Relaxed structures from a DFT study of the Σ33 (554)[1-10] symmetric tilt grain boundary in bcc Ta

They can include metastable forms and reference structures, such as a clean host or a free molecule. Learned potentials proposed many of the starting structures, and made any amorphous part.

One form of the boundary (Ta66), relaxed in r2SCAN:
66
Lattice="4.6737 0 0 2.3369 9.4924 0 0 0 27.0928" pbc="T T T"
Ta 5.842 8.627 0.061
Ta 1.168 3.141 0.45
Ta 3.505 7.171 0.881
Ta 3.505 1.707 1.215
Ta 5.842 5.76 1.7
Ta 1.168 0.265 2.07
Ta 3.505 4.302 2.415
Ta 5.842 8.3 2.917
Ta 1.168 2.882 3.339
Ta 3.505 6.899 3.717
Ta 3.505 1.391 3.94
Ta 5.842 5.516 4.723
Ta 3.505 9.483 5.01
Ta 3.505 4.012 5.05
Ta 5.842 8.082 5.934
Ta 3.505 6.734 6.44
Ta 3.505 1.262 6.527
Ta 1.168 2.833 6.468
Ta 3.505 4.22 7.639
Ta 1.168 0.193 7.929
Ta 5.842 5.79 8.106
Ta 3.505 1.78 8.998
Ta 3.505 7.137 9.1
Ta 1.168 3.232 9.558
Ta 5.842 8.613 9.778
Ta 3.505 4.632 10.37
Ta 1.168 0.563 10.743
Ta 5.842 6.076 11.118
Ta 3.505 2.039 11.635
Ta 3.505 7.482 11.928
Ta 1.168 3.483 12.408
Ta 5.842 8.906 12.72
Ta 3.505 4.921 13.184
Ta 1.168 0.865 13.608
Ta 5.842 6.351 13.996
Ta 3.505 2.321 14.428
Ta 3.505 7.785 14.761
Ta 1.168 3.733 15.247
Ta 5.842 9.227 15.616
Ta 3.505 5.19 15.961
Ta 1.168 1.192 16.464
Ta 5.842 6.61 16.885
Ta 3.505 2.594 17.263
Ta 3.505 8.102 17.486
Ta 1.168 3.976 18.27
Ta 3.505 0.009 18.556
Ta 3.505 5.481 18.597
Ta 1.168 1.41 19.48
Ta 3.505 2.759 19.987
Ta 5.842 6.659 20.014
Ta 3.505 8.23 20.074
Ta 3.505 5.272 21.185
Ta 5.842 9.3 21.475
Ta 1.168 3.702 21.653
Ta 3.505 7.713 22.544
Ta 3.505 2.355 22.646
Ta 5.842 6.26 23.104
Ta 1.168 0.88 23.324
Ta 3.505 4.861 23.916
Ta 5.842 8.929 24.289
Ta 1.168 3.416 24.664
Ta 3.505 7.454 25.181
Ta 3.505 2.01 25.475
Ta 5.842 6.009 25.954
Ta 1.168 0.587 26.266
Ta 3.505 4.571 26.731

One form of the boundary (Ta62), relaxed in r2SCAN:
62
Lattice="4.6737 0 0 2.3369 9.4924 0 0 0 25.4509" pbc="T T T"
Ta 1.168 3.78 0.063
Ta 3.505 7.761 0.425
Ta 3.505 2.34 0.899
Ta 5.842 6.337 1.263
Ta 1.168 0.914 1.677
Ta 3.505 4.889 2.111
Ta 5.842 8.952 2.47
Ta 1.168 3.478 2.939
Ta 3.505 7.506 3.224
Ta 3.505 2.06 3.737
Ta 5.842 6.04 4.128
Ta 1.168 0.623 4.493
Ta 3.505 4.596 5.068
Ta 5.842 8.703 5.303
Ta 1.168 3.126 5.763
Ta 3.505 7.259 5.863
Ta 3.505 1.771 6.747
Ta 5.842 5.668 6.932
Ta 1.168 0.205 7.23
Ta 3.505 6.727 8.326
Ta 1.168 2.696 8.43
Ta 5.842 8.299 8.4
Ta 3.505 4.056 8.901
Ta 5.842 5.446 9.847
Ta 3.505 9.459 9.828
Ta 3.505 1.484 10.104
Ta 3.505 6.848 10.906
Ta 1.168 2.863 11.152
Ta 5.842 8.334 11.532
Ta 3.505 4.275 11.934
Ta 1.168 0.279 12.451
Ta 5.842 5.712 12.788
Ta 3.505 1.731 13.15
Ta 3.505 7.153 13.624
Ta 1.168 3.155 13.988
Ta 5.842 8.578 14.403
Ta 3.505 4.604 14.836
Ta 1.168 0.541 15.195
Ta 5.842 6.014 15.664
Ta 3.505 1.986 15.95
Ta 3.505 7.432 16.462
Ta 1.168 3.452 16.854
Ta 5.842 8.869 17.219
Ta 3.505 4.896 17.794
Ta 1.168 0.789 18.029
Ta 5.842 6.367 18.488
Ta 3.505 2.234 18.589
Ta 3.505 7.722 19.472
Ta 1.168 3.824 19.658
Ta 5.842 9.287 19.955
Ta 1.168 1.193 21.125
Ta 3.505 2.765 21.051
Ta 5.842 6.796 21.156
Ta 3.505 5.437 21.626
Ta 3.505 0.033 22.554
Ta 1.168 4.046 22.572
Ta 3.505 8.008 22.829
Ta 3.505 2.644 23.631
Ta 5.842 6.629 23.878
Ta 1.168 1.158 24.258
Ta 3.505 5.217 24.66
Ta 5.842 9.214 25.176

One form of the boundary (Ta122), relaxed in r2SCAN:
122
Lattice="9.3474 0 0 2.3369 9.4924 0 0 0 25.0994" pbc="T T T"
Ta 1.138 3.839 0.008
Ta 5.887 3.839 0.007
Ta 8.195 7.826 0.323
Ta 3.501 7.838 0.417
Ta 8.186 2.397 0.766
Ta 3.511 2.419 0.946
Ta 5.851 6.412 1.227
Ta 10.519 6.409 1.239
Ta 1.152 0.974 1.641
Ta 5.868 0.975 1.631
Ta 8.181 4.942 1.961
Ta 3.515 4.992 2.098
Ta 5.837 8.999 2.465
Ta 10.535 9.002 2.454
Ta 5.871 3.55 2.877
Ta 1.153 3.559 2.865
Ta 8.191 7.558 3.142
Ta 3.507 7.555 3.307
Ta 3.508 2.128 3.689
Ta 8.19 2.104 3.664
Ta 5.847 6.116 4.069
Ta 10.526 6.116 4.079
Ta 1.169 0.672 4.451
Ta 5.859 0.686 4.452
Ta 8.187 4.636 4.929
Ta 3.517 4.732 4.972
Ta 5.8 8.711 5.289
Ta 10.575 8.725 5.301
Ta 1.195 3.243 5.699
Ta 5.838 3.228 5.704
Ta 8.189 7.346 5.799
Ta 3.52 7.232 6.23
Ta 3.524 1.872 6.583
Ta 8.175 1.859 6.628
Ta 5.933 5.755 6.871
Ta 10.453 5.775 6.878
Ta 1.181 0.407 7.123
Ta 5.842 0.324 7.186
Ta 3.513 4.73 8.014
Ta 5.726 8.323 8.221
Ta 10.64 8.344 8.221
Ta 8.188 6.947 8.315
Ta 1.295 2.888 8.403
Ta 5.72 2.866 8.389
Ta 8.179 4.119 8.647
Ta 3.518 9.49 9.644
Ta 5.87 5.459 9.711
Ta 10.481 5.468 9.721
Ta 8.18 1.482 9.807
Ta 3.49 1.554 9.755
Ta 8.154 9.485 9.76
Ta 3.501 6.812 10.324
Ta 8.166 6.793 10.854
Ta 1.091 2.821 11.03
Ta 5.898 2.797 11.017
Ta 5.782 8.269 11.272
Ta 10.553 8.261 11.256
Ta 3.501 4.252 11.454
Ta 8.167 4.225 11.789
Ta 1.153 0.199 12.249
Ta 5.84 0.197 12.331
Ta 5.797 5.653 12.557
Ta 10.546 5.654 12.558
Ta 3.489 1.666 12.873
Ta 8.184 1.654 12.966
Ta 3.499 7.095 13.316
Ta 8.173 7.073 13.495
Ta 1.165 3.083 13.789
Ta 5.834 3.081 13.776
Ta 5.816 8.518 14.181
Ta 10.532 8.518 14.19
Ta 3.504 4.55 14.511
Ta 8.169 4.501 14.647
Ta 1.149 0.491 15.004
Ta 5.847 0.493 15.015
Ta 5.813 5.943 15.427
Ta 10.531 5.933 15.414
Ta 3.493 1.934 15.692
Ta 8.177 1.937 15.856
Ta 3.495 7.388 16.214
Ta 8.176 7.364 16.239
Ta 1.158 3.377 16.629
Ta 5.837 3.376 16.619
Ta 5.825 8.806 17.002
Ta 10.515 8.82 17.001
Ta 8.167 4.76 17.521
Ta 3.498 4.856 17.479
Ta 5.884 0.781 17.839
Ta 1.109 0.767 17.851
Ta 10.489 6.249 18.249
Ta 3.496 2.146 18.349
Ta 5.847 6.264 18.254
Ta 8.164 2.26 18.779
Ta 8.161 7.621 19.132
Ta 3.51 7.633 19.177
Ta 1.232 3.717 19.428
Ta 5.752 3.737 19.421
Ta 10.503 9.086 19.673
Ta 5.843 9.169 19.736
Ta 8.171 4.763 20.564
Ta 1.045 1.149 20.771
Ta 5.958 1.169 20.771
Ta 3.496 2.546 20.865
Ta 5.964 6.627 20.938
Ta 10.389 6.604 20.953
Ta 3.505 5.373 21.197
Ta 8.167 0.003 22.194
Ta 3.531 0.007 22.31
Ta 1.204 4.024 22.271
Ta 5.814 4.033 22.261
Ta 8.194 7.938 22.304
Ta 3.504 8.011 22.357
Ta 8.183 2.681 22.874
Ta 3.518 2.699 23.403
Ta 5.786 6.695 23.567
Ta 10.593 6.671 23.579
Ta 1.131 1.231 23.806
Ta 5.902 1.224 23.822
Ta 8.184 5.24 24.003
Ta 3.518 5.267 24.338
Ta 10.531 9.294 24.799
Ta 5.844 9.295 24.881

One form of the boundary (Ta122), relaxed in r2SCAN:
122
Lattice="9.3474 0 0 -2.3369 9.4924 0 0 0 25.0936" pbc="T T T"
Ta 1.19 9.006 0.179
Ta 5.833 8.997 0.209
Ta 1.2 3.561 0.576
Ta 5.827 3.583 0.565
Ta -1.152 7.561 0.979
Ta 3.504 7.559 0.985
Ta 3.517 2.134 1.378
Ta 8.182 2.121 1.405
Ta 1.214 6.122 1.8
Ta 5.809 6.134 1.801
Ta 1.198 0.689 2.184
Ta 5.83 0.693 2.152
Ta 8.191 4.684 2.597
Ta 3.509 4.722 2.688
Ta 1.217 8.716 3.012
Ta 5.813 8.724 3.01
Ta 1.193 3.256 3.429
Ta 5.836 3.286 3.414
Ta -1.152 7.285 3.696
Ta 3.511 7.268 3.954
Ta 3.506 1.872 4.284
Ta 8.199 1.858 4.251
Ta 5.862 5.815 4.649
Ta 1.166 5.797 4.651
Ta 5.841 0.464 4.84
Ta 1.191 0.373 4.903
Ta 8.183 4.381 5.541
Ta 3.514 4.532 5.781
Ta 1.294 8.4 5.891
Ta 5.737 8.408 5.891
Ta 1.196 2.921 6.159
Ta 5.833 2.939 6.171
Ta -1.156 7.063 6.264
Ta 5.854 0.025 7.381
Ta 3.525 1.591 7.375
Ta 8.173 1.584 7.41
Ta 1.094 5.479 7.421
Ta 5.917 5.498 7.418
Ta 1.17 0.054 7.51
Ta 3.502 6.804 7.985
Ta -1.17 6.805 8.741
Ta 1.191 2.767 8.778
Ta 5.822 2.793 8.788
Ta 1.231 8.273 8.915
Ta 5.779 8.286 8.921
Ta 3.505 4.287 9.208
Ta 8.177 4.147 9.414
Ta 5.834 0.185 9.975
Ta 1.17 0.186 10.084
Ta 1.206 5.632 10.243
Ta 5.796 5.646 10.24
Ta 3.512 1.661 10.596
Ta 8.163 1.664 10.653
Ta 3.501 7.079 11.035
Ta -1.173 7.074 11.28
Ta 1.175 3.069 11.509
Ta 5.825 3.081 11.513
Ta 1.201 8.515 11.89
Ta 5.798 8.529 11.906
Ta 3.502 4.522 12.251
Ta 8.171 4.48 12.314
Ta 5.82 0.486 12.726
Ta 1.178 0.495 12.755
Ta 1.183 5.909 13.112
Ta 5.81 5.932 13.122
Ta 3.506 1.934 13.532
Ta 8.163 1.932 13.525
Ta 3.494 7.358 13.925
Ta -1.172 7.372 13.951
Ta 1.201 3.358 14.348
Ta 5.796 3.37 14.347
Ta 1.18 8.799 14.699
Ta 5.812 8.803 14.731
Ta -1.18 4.808 15.144
Ta 3.502 4.77 15.234
Ta 1.198 0.769 15.557
Ta 5.793 0.777 15.559
Ta 1.174 6.206 15.961
Ta 5.818 6.237 15.976
Ta 8.163 2.208 16.242
Ta 3.5 2.225 16.501
Ta -1.188 7.634 16.798
Ta 3.504 7.62 16.83
Ta 1.148 3.677 17.195
Ta 5.844 3.695 17.198
Ta 1.169 9.028 17.386
Ta 5.82 9.119 17.45
Ta -1.173 5.111 18.088
Ta 3.496 4.96 18.328
Ta 1.273 1.084 18.438
Ta 5.716 1.093 18.438
Ta 1.177 6.554 18.717
Ta 5.815 6.571 18.706
Ta 8.167 2.429 18.811
Ta 3.486 7.902 19.921
Ta 1.157 9.467 19.928
Ta 1.094 3.995 19.964
Ta 5.916 4.013 19.968
Ta -1.163 7.908 19.957
Ta 5.84 9.438 20.057
Ta 3.509 2.689 20.531
Ta 8.18 2.687 21.288
Ta 1.189 6.699 21.335
Ta 5.82 6.725 21.325
Ta 1.232 1.206 21.467
Ta 5.78 1.22 21.462
Ta 3.506 5.206 21.755
Ta -1.167 5.345 21.961
Ta 1.177 9.307 22.522
Ta 5.841 9.306 22.631
Ta 1.215 3.846 22.787
Ta 5.805 3.86 22.79
Ta 3.498 7.832 23.143
Ta -1.152 7.829 23.2
Ta 3.51 2.413 23.582
Ta 8.183 2.418 23.827
Ta 1.186 6.411 24.06
Ta 5.836 6.424 24.056
Ta 5.809 0.977 24.437
Ta 1.212 0.964 24.452
Ta 3.509 4.97 24.798
Ta -1.16 5.012 24.861

The cleaved cell (Ta62, net moment 1.5 μB), relaxed in r2SCAN:
62
Lattice="4.6737 0 0 2.3369 9.4924 0 0 0 38.4509" pbc="T T F"
Ta 3.508 6.708 7.092
Ta 1.171 2.607 7.483
Ta 5.844 8.142 7.688
Ta 3.508 4.09 8.037
Ta 3.508 9.433 8.43
Ta 5.844 5.484 8.722
Ta 3.508 1.513 9.062
Ta 3.508 6.92 9.694
Ta 1.171 2.909 10.078
Ta 5.844 8.383 10.437
Ta 3.508 4.347 10.826
Ta 1.171 0.316 11.221
Ta 5.844 5.773 11.643
Ta 3.508 1.758 12.016
Ta 3.508 7.232 12.449
Ta 1.171 3.214 12.876
Ta 5.844 8.641 13.257
Ta 3.508 4.672 13.694
Ta 1.171 0.592 14.032
Ta 5.844 6.077 14.513
Ta 3.508 2.047 14.804
Ta 3.508 7.498 15.34
Ta 1.171 3.514 15.729
Ta 5.844 8.936 16.076
Ta 3.508 4.947 16.65
Ta 1.171 0.837 16.895
Ta 5.844 6.42 17.319
Ta 3.508 2.285 17.441
Ta 3.508 7.757 18.368
Ta 1.171 3.872 18.535
Ta 5.844 9.322 18.789
Ta 3.508 2.774 19.907
Ta 1.171 1.2 20.01
Ta 5.844 6.788 19.987
Ta 3.508 5.436 20.544
Ta 5.844 9.479 21.386
Ta 1.171 4.022 21.455
Ta 3.508 7.978 21.767
Ta 3.508 2.601 22.488
Ta 5.844 6.602 22.724
Ta 1.171 1.124 23.116
Ta 3.508 5.195 23.525
Ta 5.844 9.174 24.038
Ta 1.171 3.743 24.383
Ta 3.508 7.726 24.79
Ta 3.508 2.285 25.207
Ta 5.844 6.305 25.576
Ta 1.171 0.854 25.997
Ta 3.508 4.869 26.404
Ta 5.844 8.873 26.829
Ta 1.171 3.428 27.226
Ta 3.508 7.442 27.64
Ta 3.508 2.008 28.016
Ta 5.844 6.012 28.387
Ta 1.171 0.539 28.753
Ta 3.508 4.618 29.394
Ta 5.844 8.598 29.728
Ta 1.171 3.047 30.027
Ta 3.508 7.198 30.413
Ta 3.508 1.766 30.77
Ta 5.844 5.711 30.975
Ta 1.171 0.33 31.359

The cleaved cell (Ta62, net moment 1.2 μB), relaxed in r2SCAN:
62
Lattice="4.6737 0 0 2.3369 9.4924 0 0 0 38.4509" pbc="T T F"
Ta 5.844 5.178 6.741
Ta 3.508 6.654 7.326
Ta 1.171 2.564 7.766
Ta 5.844 8.003 8.015
Ta 3.508 4.115 8.379
Ta 3.508 9.421 8.839
Ta 5.844 5.462 9.331
Ta 3.508 1.457 9.442
Ta 3.508 6.917 10.064
Ta 1.171 2.87 10.414
Ta 5.844 8.389 10.82
Ta 3.508 4.326 11.267
Ta 1.171 0.32 11.619
Ta 5.844 5.794 12.08
Ta 3.508 1.731 12.427
Ta 3.508 7.241 12.858
Ta 1.171 3.211 13.249
Ta 5.844 8.645 13.676
Ta 3.508 4.67 14.13
Ta 1.171 0.598 14.442
Ta 5.844 6.077 14.941
Ta 3.508 2.042 15.218
Ta 3.508 7.5 15.748
Ta 1.171 3.51 16.127
Ta 5.844 8.941 16.494
Ta 3.508 4.954 17.048
Ta 1.171 0.845 17.314
Ta 5.844 6.427 17.739
Ta 3.508 2.295 17.852
Ta 3.508 7.768 18.772
Ta 1.171 3.883 18.939
Ta 5.844 9.338 19.213
Ta 3.508 2.797 20.32
Ta 1.171 1.224 20.413
Ta 5.844 6.82 20.411
Ta 3.508 5.467 20.925
Ta 3.508 0.026 21.817
Ta 1.171 4.064 21.851
Ta 3.508 8.016 22.158
Ta 3.508 2.653 22.902
Ta 5.844 6.642 23.149
Ta 1.171 1.157 23.522
Ta 3.508 5.242 23.938
Ta 5.844 9.215 24.457
Ta 1.171 3.794 24.764
Ta 3.508 7.753 25.206
Ta 3.508 2.351 25.619
Ta 5.844 6.328 26.014
Ta 1.171 0.882 26.397
Ta 3.508 4.916 26.811
Ta 5.844 8.889 27.219
Ta 1.171 3.499 27.634
Ta 3.508 7.449 28.06
Ta 3.508 2.018 28.384
Ta 5.844 6.041 29.021
Ta 1.171 0.565 29.129
Ta 3.508 4.514 29.625
Ta 5.844 8.704 30.08
Ta 1.171 3.112 30.444
Ta 3.508 7.146 30.703
Ta 3.508 1.765 31.136
Ta 1.171 0.285 31.71
